Relaxed point defects in PbCa4O5 (C2/m)

Each is one defect in a periodic cell, named by the atoms that it adds and removes. Nearby atoms may have rearranged, and its site needn't be the most stable one. Unless it was free, the lattice is the bulk crystal's, which may come from another functional.

Pb in place of one O atom (Ca32O39Pb9, charge +4), loosely relaxed in r2SCAN:
80
Lattice="4.1912 -6.8843 -7.3886 -4.1912 -6.8843 7.3886 -11.4763 0 0.028" pbc="T T T"
Pb 4.038 -6.884 -7.358
Pb -4.187 -6.883 -6.797
Ca 1.037 -6.883 -5.829
O -5.913 -6.887 -5.216
O -0.488 -8.598 -5.085
O -0.488 -5.171 -5.084
Ca -7.878 -8.667 -4.346
Ca -2.021 -6.885 -4.287
Ca -7.878 -5.102 -4.348
O -3.611 -8.657 -3.675
O -9.333 -6.884 -3.682
O -3.61 -5.112 -3.676
O -9.396 -10.353 -3.628
O -9.394 -3.415 -3.628
Ca 0.579 -5.152 -2.95
Ca -5.213 -10.403 -2.854
Ca 0.577 -8.617 -2.949
Ca -5.131 -6.884 -2.942
Ca -5.214 -3.366 -2.853
O -1.038 -10.341 -2.26
O -6.766 -8.605 -2.313
O -1.016 -6.884 -2.298
O -6.766 -5.164 -2.315
O -1.038 -3.428 -2.258
Ca -2.563 -12.076 -1.527
Ca -2.591 -8.636 -1.507
Ca -8.285 -6.885 -1.519
Ca -2.591 -5.134 -1.508
Ca -2.562 -1.693 -1.526
Ca -8.265 -10.336 -1.447
Ca -8.267 -3.434 -1.446
O -3.926 -6.884 -0.861
O -9.772 -8.579 -0.787
O -9.771 -5.189 -0.788
O -4.111 -10.507 -0.729
O -4.109 -3.261 -0.727
O -9.325 -12.269 -0.631
O -9.327 -1.498 -0.631
Pb -11.405 -6.884 -0.058
Pb -5.608 -12.054 -0.009
Pb -0.077 -10.327 -0.04
Pb -5.786 -8.576 0.041
Pb -5.787 -5.192 0.041
Pb -0.076 -3.442 -0.039
Pb -5.608 -1.716 -0.008
O -1.663 -8.786 0.711
O -1.663 -4.983 0.712
O -1.69 -12.081 0.823
O -7.425 -6.884 0.83
O -1.689 -1.687 0.826
O -7.424 -10.196 0.868
O -7.426 -3.571 0.867
Ca -3.162 -6.884 1.4
Ca -3.176 -10.355 1.535
Ca -8.915 -8.493 1.531
Ca -8.916 -5.275 1.531
Ca -3.176 -3.413 1.535
Ca -8.99 -11.51 1.819
Ca -8.993 -2.261 1.821
O -4.654 -8.6 2.311
O -10.453 -6.885 2.348
O -4.654 -5.169 2.31
O -10.522 -10.191 2.433
O -10.524 -3.58 2.434
Ca -12.043 -8.634 2.874
Ca -12.046 -5.136 2.875
Ca -6.246 -10.291 2.983
Ca -6.256 -6.885 2.974
Ca -6.246 -3.477 2.981
O -2.165 -6.885 3.495
O -7.806 -8.601 3.713
O -7.805 -5.168 3.711
Ca -3.655 -8.595 4.369
Ca -9.317 -6.884 4.405
Ca -3.655 -5.173 4.369
O -10.918 -8.601 5.062
O -5.21 -6.883 5.112
O -10.916 -5.167 5.061
Ca -12.374 -6.884 5.269
O -8.212 -6.885 6.615

Pb in place of one O atom (Ca32O39Pb9, charge -2), loosely relaxed in r2SCAN:
80
Lattice="4.1912 -6.8843 -7.3886 -4.1912 -6.8843 7.3886 -11.4763 0 0.028" pbc="T T T"
Pb -3.271 -6.881 -6.652
Ca 1.014 -6.888 -5.928
O -0.413 -8.627 -4.988
O -6.332 -6.885 -4.964
O -0.412 -5.15 -4.988
Ca -7.873 -8.608 -4.375
Ca -7.876 -5.165 -4.375
Ca -1.877 -6.893 -4.214
O -3.661 -8.664 -3.591
O -9.363 -6.887 -3.636
O -3.666 -5.104 -3.586
Ca 0.642 -8.635 -2.95
Ca 0.64 -5.142 -2.951
Ca -5.16 -6.887 -2.935
Ca -5.168 -10.376 -2.834
Ca -5.171 -3.391 -2.827
O -0.972 -10.32 -2.328
O -6.799 -8.618 -2.281
O -6.8 -5.155 -2.282
O -0.973 -3.453 -2.329
O -0.914 -6.886 -2.203
Ca -2.522 -12.08 -1.498
Ca -8.306 -10.376 -1.456
Ca -2.518 -8.583 -1.497
Ca -8.288 -6.888 -1.465
Ca -2.518 -5.193 -1.497
Ca -8.309 -3.401 -1.459
Ca -2.525 -1.692 -1.497
O -9.901 -11.981 -0.966
O -9.899 -1.798 -0.954
O -3.709 -10.277 -0.897
O -3.705 -3.498 -0.886
O -9.73 -8.614 -0.803
O -4.006 -6.885 -0.837
O -9.73 -5.159 -0.804
Pb -0.016 -10.339 -0.084
Pb -0.018 -3.436 -0.085
Pb -5.76 -8.645 0.017
Pb -5.753 -5.122 0.013
Pb -5.719 -1.951 0.04
Pb -5.705 -11.818 0.052
Pb -11.46 -6.886 0.056
O -1.687 -12.058 0.832
O -1.735 -8.57 0.808
O -7.467 -6.889 0.85
O -1.734 -5.207 0.813
O -1.685 -1.714 0.832
O -7.606 -10.233 0.942
O -7.605 -3.54 0.941
Ca -3.153 -10.338 1.446
Ca -3.213 -6.886 1.438
Ca -3.153 -3.434 1.444
Ca -8.949 -8.548 1.582
Ca -8.948 -5.225 1.582
Ca -9.064 -11.818 1.749
Ca -9.066 -1.954 1.732
O -4.743 -8.625 2.274
O -4.744 -5.156 2.271
O -10.488 -10.258 2.431
O -10.438 -6.886 2.403
O -10.486 -3.513 2.427
Ca -12.048 -8.633 2.926
Ca -12.047 -5.138 2.926
Ca -6.315 -10.347 2.99
Ca -6.325 -6.887 2.972
Ca -6.316 -3.427 2.987
O -2.194 -6.886 3.53
O -2.093 -10.321 3.664
O -7.834 -8.584 3.736
O -7.831 -5.19 3.733
O -2.092 -3.451 3.665
Ca -3.675 -8.622 4.333
Ca -3.677 -5.147 4.329
Ca -9.417 -6.883 4.555
O -11.037 -8.613 4.99
O -5.197 -6.888 5.034
O -11.031 -5.15 4.993
Ca -12.604 -6.885 5.527
O -8.135 -6.884 6.585
Pb -15.523 -6.885 7.412

Pb in place of one O atom (Ca32O39Pb9, charge -4), loosely relaxed in r2SCAN:
80
Lattice="4.1912 -6.8843 -7.3886 -4.1912 -6.8843 7.3886 -11.4763 0 0.028" pbc="T T T"
O -3.031 -6.732 -6.595
Ca 0.954 -6.882 -5.797
Pb -6.284 -7.171 -5.194
O -0.585 -8.638 -5.024
O -0.59 -5.148 -4.99
Ca -8.036 -5.022 -4.458
Ca -2.091 -6.841 -4.377
Ca -8.295 -8.745 -4.223
O -3.517 -8.641 -3.674
O 1.901 -6.886 -3.627
O -3.596 -5.124 -3.638
O 2.027 -3.409 -3.644
Ca -5.183 -10.29 -3.061
Ca -5.171 -3.463 -3.028
Ca 0.43 -8.616 -2.871
Ca 0.485 -5.101 -2.858
Ca -5.01 -6.85 -2.759
O -1.11 -3.423 -2.361
O -1.095 -10.351 -2.348
O -1.064 -6.864 -2.278
O -6.749 -5.15 -2.288
O -6.738 -8.66 -2.228
Ca -8.312 -6.889 -1.563
Ca -2.584 -12.061 -1.507
Ca -8.231 -10.347 -1.532
Ca -8.283 -3.554 -1.526
Ca -2.528 -8.623 -1.449
Ca -2.486 -5.086 -1.42
Ca -2.434 -1.706 -1.427
O -9.588 -8.63 -0.956
O -9.424 -12.017 -0.878
O -4.025 -10.252 -0.903
O -4.02 -3.416 -0.856
O -3.844 -6.881 -0.818
O -9.727 -5.234 -0.836
O -9.301 -1.801 -0.821
Pb -0.022 -13.213 -0.208
Pb -5.535 -1.763 -0.139
Pb -5.669 -12.046 -0.032
Pb -0.041 -10.278 -0.01
Pb -5.754 -8.625 -0.034
Pb -0.055 -6.827 0.016
Pb -5.815 -5.236 0.028
Pb -11.268 -2.612 0.371
O -7.373 -10.215 0.788
O -7.537 -6.894 0.75
O -7.37 -3.725 0.827
O -2.089 -11.971 0.929
O -1.785 -5.253 0.875
O -1.884 -8.611 0.962
O -2.053 -1.812 0.997
Ca -8.314 -1.77 1.289
Ca -8.762 -11.901 1.377
Ca -8.976 -8.594 1.422
Ca -3.24 -6.92 1.528
Ca -9.015 -5.206 1.456
Ca -3.247 -3.558 1.521
Ca -3.316 -10.28 1.561
O -10.452 -10.271 2.317
O -10.481 -6.954 2.315
O -4.752 -5.2 2.317
O -4.749 -8.608 2.367
O -10.488 -3.782 2.408
Ca -6.387 -6.924 2.874
Ca -6.308 -10.284 3.004
Ca -12.078 -8.607 2.981
Ca -12.085 -5.235 2.967
Ca -6.283 -3.513 3.003
O -7.911 -8.628 3.595
O -2.136 -6.926 3.727
O -7.874 -5.175 3.675
O -2.238 -3.597 3.724
Ca -9.353 -6.896 4.356
Ca -3.691 -8.577 4.534
Ca -3.709 -5.224 4.454
O -5.494 -6.918 4.813
O -10.86 -8.623 5.037
O -10.889 -5.208 5.084
Ca -12.419 -6.891 5.86
O -8.261 -6.962 6.542

Pb in place of one O atom (Ca32O39Pb9, charge +3, atomic moments summing to 0.7 μB), loosely relaxed in r2SCAN:
80
Lattice="4.1912 -6.8843 -7.3886 -4.1912 -6.8843 7.3886 -11.4763 0 0.028" pbc="T T T"
Pb -7.212 -6.884 -7.245
Pb -3.665 -6.886 -6.886
Ca 1.063 -6.883 -5.835
O -0.492 -8.585 -5.092
O -0.491 -5.182 -5.091
O -6.317 -6.887 -5.027
Ca -7.895 -8.616 -4.323
Ca -2.013 -6.884 -4.254
Ca -7.895 -5.153 -4.324
O -3.645 -8.635 -3.668
O 2.08 -6.884 -3.668
O -3.645 -5.134 -3.667
O 2.064 -10.369 -3.644
O 2.064 -3.4 -3.645
Ca -5.2 -10.387 -2.893
Ca 0.568 -8.629 -2.937
Ca -5.183 -6.884 -2.931
Ca 0.568 -5.141 -2.938
Ca -5.199 -3.382 -2.893
O -1.046 -10.335 -2.284
O -6.789 -8.625 -2.265
O -1.034 -6.885 -2.276
O -6.788 -5.144 -2.268
O -1.046 -3.434 -2.282
Ca -2.504 -12.095 -1.536
Ca -2.599 -8.636 -1.505
Ca -8.312 -6.885 -1.494
Ca -2.598 -5.133 -1.505
Ca -2.504 -1.674 -1.535
Ca -8.278 -10.368 -1.417
Ca -8.279 -3.401 -1.418
O -3.997 -10.437 -0.8
O -9.782 -8.584 -0.778
O -3.981 -6.884 -0.831
O -9.781 -5.185 -0.779
O -3.993 -3.335 -0.798
O -9.236 -12.325 -0.544
O -9.242 -1.444 -0.544
Pb -5.521 -11.982 -0.062
Pb -5.519 -1.789 -0.062
Pb -0.087 -10.351 -0.031
Pb -5.806 -8.596 0.034
Pb -11.402 -6.884 -0.037
Pb -5.806 -5.174 0.034
Pb -0.087 -3.418 -0.032
O -1.647 -8.786 0.715
O -1.646 -4.983 0.717
O -1.676 -12.063 0.839
O -7.434 -6.885 0.81
O -1.673 -1.704 0.84
O -7.491 -10.25 0.909
O -7.491 -3.516 0.906
Ca -3.176 -6.884 1.4
Ca -3.162 -10.354 1.535
Ca -8.921 -8.535 1.533
Ca -8.92 -5.233 1.533
Ca -3.161 -3.413 1.534
Ca -9.084 -11.689 1.784
Ca -9.088 -2.08 1.784
O -4.664 -8.608 2.288
O -10.45 -6.884 2.341
O -4.663 -5.159 2.286
O -10.526 -10.227 2.397
O -10.526 -3.543 2.399
Ca -12.035 -8.654 2.877
Ca -12.036 -5.115 2.877
Ca -6.295 -10.318 2.962
Ca -6.278 -6.885 2.957
Ca -6.295 -3.45 2.96
O -2.191 -6.884 3.473
O -7.81 -8.589 3.712
O -7.809 -5.18 3.711
Ca -3.691 -8.592 4.333
Ca -3.692 -5.175 4.333
Ca -9.331 -6.884 4.401
O -10.919 -8.619 5.019
O -5.21 -6.884 5.037
O -10.917 -5.151 5.02
Ca -12.414 -6.885 5.251
O -8.211 -6.884 6.622

Pb in place of one O atom (Ca32O39Pb9, charge +1, atomic moments summing to 0.7 μB), loosely relaxed in r2SCAN:
80
Lattice="4.1912 -6.8843 -7.3886 -4.1912 -6.8843 7.3886 -11.4763 0 0.028" pbc="T T T"
O -3.929 -6.884 -6.244
Ca 0.959 -6.884 -5.843
Pb -5.964 -6.898 -5.198
O -0.526 -8.63 -5.082
O -0.526 -5.141 -5.083
Ca -7.987 -8.785 -4.409
Ca -2.229 -6.886 -4.414
Ca -7.989 -4.985 -4.409
O 2.103 -6.884 -3.742
O -3.578 -8.697 -3.61
O -3.58 -5.074 -3.61
Ca -5.21 -10.311 -2.984
Ca 0.508 -8.607 -2.968
Ca 0.507 -5.165 -2.969
Ca -5.211 -3.459 -2.984
Ca -5.045 -6.887 -2.577
O -1.04 -10.366 -2.295
O -6.818 -8.593 -2.342
O -1.031 -6.886 -2.342
O -6.82 -5.178 -2.346
O -1.043 -3.408 -2.292
Ca -8.282 -10.271 -1.557
Ca -8.323 -6.884 -1.557
Ca -8.282 -3.498 -1.558
Ca -2.605 -12.056 -1.544
Ca -2.513 -8.656 -1.465
Ca -2.513 -5.115 -1.468
Ca -2.607 -1.716 -1.544
O -9.679 -11.917 -0.859
O -9.675 -1.85 -0.858
O -4.163 -10.49 -0.755
O -9.778 -8.603 -0.815
O -3.714 -6.884 -0.782
O -9.781 -5.164 -0.814
O -4.166 -3.28 -0.754
Pb -5.674 -12.072 -0.062
Pb -5.676 -1.697 -0.061
Pb -11.425 -10.37 0.017
Pb -0.045 -6.887 -0.024
Pb -11.426 -3.402 0.019
Pb -5.756 -8.552 0.069
Pb -5.759 -5.215 0.07
O -1.823 -12.091 0.782
O -7.285 -10.074 0.765
O -7.458 -6.885 0.82
O -1.72 -5.123 0.849
O -7.291 -3.692 0.767
O -1.827 -1.681 0.785
O -1.722 -8.646 0.852
Ca -8.727 -11.587 1.394
Ca -8.736 -2.175 1.396
Ca -3.202 -10.321 1.5
Ca -8.932 -8.5 1.519
Ca -3.137 -6.884 1.496
Ca -8.933 -5.27 1.52
Ca -3.203 -3.448 1.5
O -10.405 -10.139 2.318
O -4.704 -8.601 2.298
O -10.45 -6.885 2.336
O -4.705 -5.17 2.294
O -10.406 -3.632 2.319
Ca -6.31 -6.886 2.95
Ca -6.242 -10.289 3.009
Ca -12.036 -8.556 2.999
Ca -12.037 -5.215 2.999
Ca -6.242 -3.48 3.009
O -2.14 -10.295 3.673
O -7.84 -8.596 3.69
O -7.84 -5.174 3.69
O -2.139 -3.474 3.673
O -13.578 -6.886 3.763
Ca -3.615 -8.603 4.426
Ca -9.4 -6.884 4.416
Ca -3.616 -5.167 4.425
O -5.304 -6.884 4.986
O -10.948 -8.616 5.123
O -10.949 -5.152 5.123
Ca -12.576 -6.884 6.015
O -8.257 -6.886 6.548
Pb -4.464 -6.892 7.261

Pb in place of one O atom (Ca32O39Pb9, charge -1, atomic moments summing to 0.6 μB), loosely relaxed in r2SCAN:
80
Lattice="4.1912 -6.8843 -7.3886 -4.1912 -6.8843 7.3886 -11.4763 0 0.028" pbc="T T T"
Pb -7.187 -6.884 -7.359
Pb -3.247 -6.882 -6.68
Ca 1.019 -6.888 -5.919
O -0.453 -8.623 -5.019
O -6.325 -6.885 -4.985
O -0.449 -5.153 -5.015
Ca -7.877 -8.611 -4.372
Ca -7.877 -5.162 -4.372
Ca -1.916 -6.889 -4.203
O -3.65 -8.623 -3.655
O -3.651 -5.146 -3.652
O -9.376 -6.887 -3.649
Ca 0.625 -8.632 -2.961
Ca 0.625 -5.143 -2.96
Ca -5.172 -6.887 -2.941
Ca -5.172 -10.369 -2.848
Ca -5.171 -3.401 -2.842
O -0.973 -10.318 -2.319
O -6.796 -8.616 -2.278
O -6.797 -5.159 -2.278
O -0.974 -3.454 -2.32
O -0.933 -6.887 -2.231
Ca -2.529 -12.076 -1.501
Ca -2.528 -8.583 -1.498
Ca -8.299 -6.888 -1.468
Ca -2.526 -5.191 -1.498
Ca -2.532 -1.697 -1.5
Ca -8.305 -10.367 -1.446
Ca -8.308 -3.411 -1.449
O -9.855 -12.019 -0.922
O -3.733 -10.271 -0.921
O -3.727 -3.506 -0.91
O -9.856 -1.762 -0.913
O -9.748 -8.614 -0.806
O -4.007 -6.884 -0.831
O -9.745 -5.161 -0.805
Pb -0.028 -10.329 -0.081
Pb -0.031 -3.444 -0.083
Pb -5.765 -8.62 0.023
Pb -5.758 -5.15 0.021
Pb -5.654 -1.974 0.043
Pb -5.636 -11.804 0.057
Pb -11.455 -6.885 0.051
O -1.703 -12.05 0.834
O -1.714 -8.581 0.807
O -7.462 -6.888 0.844
O -1.714 -5.196 0.811
O -1.701 -1.723 0.834
O -7.59 -10.235 0.929
O -7.589 -3.533 0.932
Ca -3.145 -10.321 1.459
Ca -3.192 -6.887 1.45
Ca -3.147 -3.45 1.454
Ca -8.94 -8.551 1.579
Ca -8.938 -5.22 1.578
Ca -9.099 -11.799 1.708
Ca -9.098 -1.966 1.694
O -4.725 -8.619 2.283
O -4.726 -5.162 2.283
O -10.483 -10.249 2.436
O -10.44 -6.885 2.393
O -10.48 -3.518 2.432
Ca -12.034 -8.633 2.944
Ca -12.033 -5.137 2.944
Ca -6.316 -10.335 2.984
Ca -6.317 -6.887 2.976
Ca -6.317 -3.438 2.982
O -2.169 -6.886 3.559
O -2.095 -10.318 3.673
O -7.834 -8.59 3.734
O -7.833 -5.184 3.73
O -2.095 -3.454 3.672
Ca -3.674 -8.625 4.353
Ca -3.674 -5.143 4.352
Ca -9.41 -6.884 4.543
O -5.203 -6.887 5.043
O -11.025 -8.601 5.055
O -11.021 -5.168 5.058
Ca -12.632 -6.888 5.549
O -8.156 -6.883 6.592

Pb in place of one O atom (Ca32O39Pb9, charge -3, atomic moments summing to 0.6 μB), loosely relaxed in r2SCAN:
80
Lattice="4.1912 -6.8843 -7.3886 -4.1912 -6.8843 7.3886 -11.4763 0 0.028" pbc="T T T"
O -3.05 -6.749 -6.613
Ca 0.978 -6.886 -5.805
Pb -6.296 -7.186 -5.226
O -0.569 -8.635 -5.028
O -0.572 -5.151 -5.008
Ca -2.09 -6.842 -4.389
Ca -8.027 -5.018 -4.414
Ca -8.29 -8.738 -4.213
O -3.527 -8.645 -3.689
O 2.03 -3.41 -3.654
O 1.903 -6.895 -3.61
O -3.602 -5.125 -3.649
Ca -5.192 -10.282 -3.059
Ca -5.177 -3.464 -3.016
Ca 0.422 -8.61 -2.885
Ca 0.487 -5.105 -2.872
Ca -5.028 -6.853 -2.77
O -1.09 -10.347 -2.336
O -1.065 -6.862 -2.281
O -6.765 -5.153 -2.292
O -1.095 -3.425 -2.348
O -6.781 -8.667 -2.243
Ca -2.594 -12.052 -1.52
Ca -8.256 -10.344 -1.512
Ca -2.541 -8.618 -1.473
Ca -8.32 -6.897 -1.539
Ca -8.29 -3.534 -1.519
Ca -2.473 -1.727 -1.466
Ca -2.497 -5.093 -1.435
O -9.495 -12.006 -0.868
O -4.014 -10.272 -0.905
O -9.653 -8.634 -0.895
O -4.036 -3.433 -0.856
O -9.427 -1.793 -0.873
O -3.854 -6.883 -0.815
O -9.728 -5.225 -0.816
Pb -0.092 -13.177 -0.17
Pb -5.534 -1.75 -0.124
Pb -5.672 -12.04 -0.035
Pb -0.029 -10.197 0.013
Pb -5.755 -8.625 -0.026
Pb -0.035 -6.752 0.013
Pb -5.796 -5.231 0.019
Pb -11.304 -2.77 0.371
O -7.378 -10.212 0.799
O -7.517 -6.906 0.768
O -7.369 -3.705 0.812
O -2.023 -11.97 0.935
O -1.822 -8.626 0.922
O -1.771 -5.236 0.874
O -2.028 -1.818 0.944
Ca -8.347 -1.776 1.281
Ca -8.756 -11.904 1.386
Ca -3.289 -10.288 1.541
Ca -8.954 -8.585 1.462
Ca -3.215 -6.923 1.52
Ca -8.972 -5.219 1.477
Ca -3.246 -3.553 1.519
O -10.454 -10.246 2.314
O -4.734 -8.618 2.325
O -10.468 -6.939 2.324
O -4.743 -5.207 2.32
O -10.477 -3.758 2.363
Ca -6.355 -6.926 2.895
Ca -6.295 -10.291 3.002
Ca -12.067 -8.594 2.995
Ca -12.081 -5.231 2.982
Ca -6.275 -3.507 2.998
O -7.897 -8.624 3.634
O -2.123 -6.92 3.715
O -7.858 -5.181 3.682
O -2.234 -3.589 3.729
Ca -9.361 -6.891 4.375
Ca -3.671 -8.599 4.507
Ca -3.695 -5.225 4.455
O -5.407 -7.002 4.831
O -10.882 -8.62 5.061
O -10.91 -5.195 5.079
Ca -12.446 -6.886 5.876
O -8.247 -6.943 6.542

Pb in place of one Ca atom (Ca31O40Pb9, charge +2), loosely relaxed in r2SCAN:
80
Lattice="4.1912 -6.8843 -7.3886 -4.1912 -6.8843 7.3886 -11.4763 0 0.028" pbc="T T T"
O -3.275 -6.885 -6.548
Ca 1.041 -6.886 -5.921
O -0.46 -8.585 -5.066
O -6.246 -6.887 -5.059
O -0.459 -5.187 -5.065
Ca -7.833 -8.626 -4.43
Ca -2.089 -6.887 -4.416
Ca -7.833 -5.148 -4.43
O 2.09 -10.327 -3.688
O -3.656 -8.608 -3.672
O -3.655 -5.164 -3.672
O 2.09 -3.448 -3.688
O -9.337 -6.887 -3.612
Ca -5.166 -10.349 -2.95
Ca 0.534 -8.624 -2.96
Ca -5.156 -6.886 -2.963
Ca 0.533 -5.15 -2.959
Ca -5.168 -3.427 -2.951
O -1.055 -10.335 -2.294
O -6.885 -8.481 -2.277
O -1.049 -6.887 -2.3
O -6.881 -5.286 -2.278
O -1.053 -3.436 -2.294
Ca -2.571 -12.052 -1.514
Ca -8.316 -10.358 -1.478
Ca -2.581 -8.603 -1.509
Pb -8.303 -6.884 -1.522
Ca -2.58 -5.17 -1.51
Ca -8.315 -3.413 -1.477
Ca -2.572 -1.722 -1.513
O -9.63 -8.492 -0.875
O -9.629 -5.279 -0.874
O -9.774 -12.058 -0.795
O -4.016 -10.319 -0.817
O -4.02 -6.885 -0.794
O -4.017 -3.455 -0.816
O -9.775 -1.713 -0.796
Pb -5.75 -12.056 0.023
Pb -0.052 -10.331 0.015
Pb -5.674 -8.639 0.045
Pb -0.098 -6.887 0.049
Pb -5.675 -5.134 0.043
Pb -0.052 -3.444 0.015
Pb -5.752 -1.717 0.022
O -7.53 -6.888 0.697
O -1.665 -11.961 0.797
O -7.479 -10.331 0.842
O -1.723 -8.597 0.827
O -1.724 -5.173 0.828
O -7.481 -3.443 0.844
O -1.661 -1.813 0.798
Ca -8.909 -12.052 1.531
Ca -3.174 -10.322 1.525
Ca -8.929 -8.622 1.527
Ca -3.174 -6.885 1.529
Ca -8.929 -5.153 1.526
Ca -3.173 -3.448 1.526
Ca -8.906 -1.719 1.531
O -4.713 -8.606 2.299
O -10.438 -6.888 2.342
O -4.712 -5.165 2.299
O -10.453 -10.348 2.356
O -10.451 -3.424 2.356
Ca -6.304 -10.339 2.971
Ca -12.039 -8.606 3.01
Ca -6.304 -6.886 2.979
Ca -12.037 -5.167 3.01
Ca -6.302 -3.433 2.971
O -7.851 -8.609 3.688
O -2.103 -6.885 3.697
O -7.85 -5.163 3.686
Ca -3.643 -8.606 4.421
Ca -9.381 -6.886 4.448
Ca -3.645 -5.167 4.423
O -5.248 -6.887 5.041
O -10.975 -8.628 5.103
O -10.977 -5.144 5.105
Ca -12.499 -6.887 5.905
O -8.169 -6.888 6.605
Pb -15.603 -6.887 7.378

Pb in place of one Ca atom (Ca31O40Pb9, charge +1, atomic moments summing to 0.9 μB), relaxed in r2SCAN:
80
Lattice="4.1912 -6.8843 -7.3886 -4.1912 -6.8843 7.3886 -11.4763 0 0.028" pbc="T T T"
O -3.279 -6.887 -6.555
Ca 1.028 -6.886 -5.912
O -0.489 -8.602 -5.074
O -6.237 -6.886 -5.052
O -0.488 -5.17 -5.073
Ca -7.834 -8.62 -4.433
Ca -2.103 -6.886 -4.42
Ca -7.833 -5.152 -4.433
O 2.09 -10.324 -3.694
O -3.643 -8.608 -3.681
O 2.085 -6.888 -3.732
O -3.643 -5.164 -3.68
O 2.091 -3.449 -3.694
Ca -5.175 -10.342 -2.952
Ca 0.532 -8.621 -2.973
Ca -5.174 -6.887 -2.959
Ca 0.532 -5.153 -2.973
Ca -5.176 -3.43 -2.953
O -1.053 -10.332 -2.309
O -6.771 -8.648 -2.349
O -1.048 -6.886 -2.312
O -6.766 -5.122 -2.349
O -1.05 -3.441 -2.308
Ca -2.573 -12.045 -1.503
Ca -8.301 -10.359 -1.491
Ca -2.577 -8.605 -1.51
Pb -8.323 -6.888 -1.504
Ca -2.576 -5.169 -1.511
Ca -8.301 -3.415 -1.491
Ca -2.573 -1.729 -1.504
O -9.765 -12.057 -0.798
O -4.023 -10.308 -0.803
O -9.749 -8.639 -0.808
O -4.005 -6.885 -0.805
O -9.75 -5.134 -0.806
O -4.022 -3.465 -0.802
O -9.764 -1.715 -0.799
Pb -5.746 -12.05 0.018
Pb -0.015 -10.332 -0.001
Pb -5.707 -8.614 0.04
Pb -0.086 -6.888 0.042
Pb -5.707 -5.158 0.039
Pb -0.013 -3.443 0
Pb -5.745 -1.722 0.017
O -1.707 -12.005 0.805
O -7.464 -10.328 0.841
O -1.719 -8.597 0.825
O -1.718 -5.174 0.824
O -7.467 -3.445 0.841
O -1.702 -1.77 0.803
O -7.477 -6.887 0.946
Ca -8.904 -12.051 1.529
Ca -3.168 -10.325 1.516
Ca -8.916 -8.613 1.548
Ca -3.179 -6.885 1.522
Ca -8.916 -5.159 1.548
Ca -3.168 -3.446 1.516
Ca -8.905 -1.72 1.53
O -10.444 -10.333 2.323
O -4.698 -8.612 2.303
O -10.451 -6.886 2.343
O -4.697 -5.16 2.303
O -10.446 -3.44 2.323
Ca -6.304 -10.335 2.971
Ca -12.035 -8.608 3
Ca -6.301 -6.886 2.997
Ca -12.035 -5.165 3.001
Ca -6.304 -3.439 2.97
O -7.838 -8.616 3.716
O -2.105 -6.886 3.689
O -7.838 -5.156 3.716
Ca -3.639 -8.608 4.423
Ca -9.376 -6.887 4.444
Ca -3.64 -5.165 4.423
O -10.98 -8.602 5.095
O -5.232 -6.887 5.076
O -10.979 -5.168 5.095
Ca -12.501 -6.886 5.899
O -8.184 -6.888 6.583
Pb -15.637 -6.887 7.391
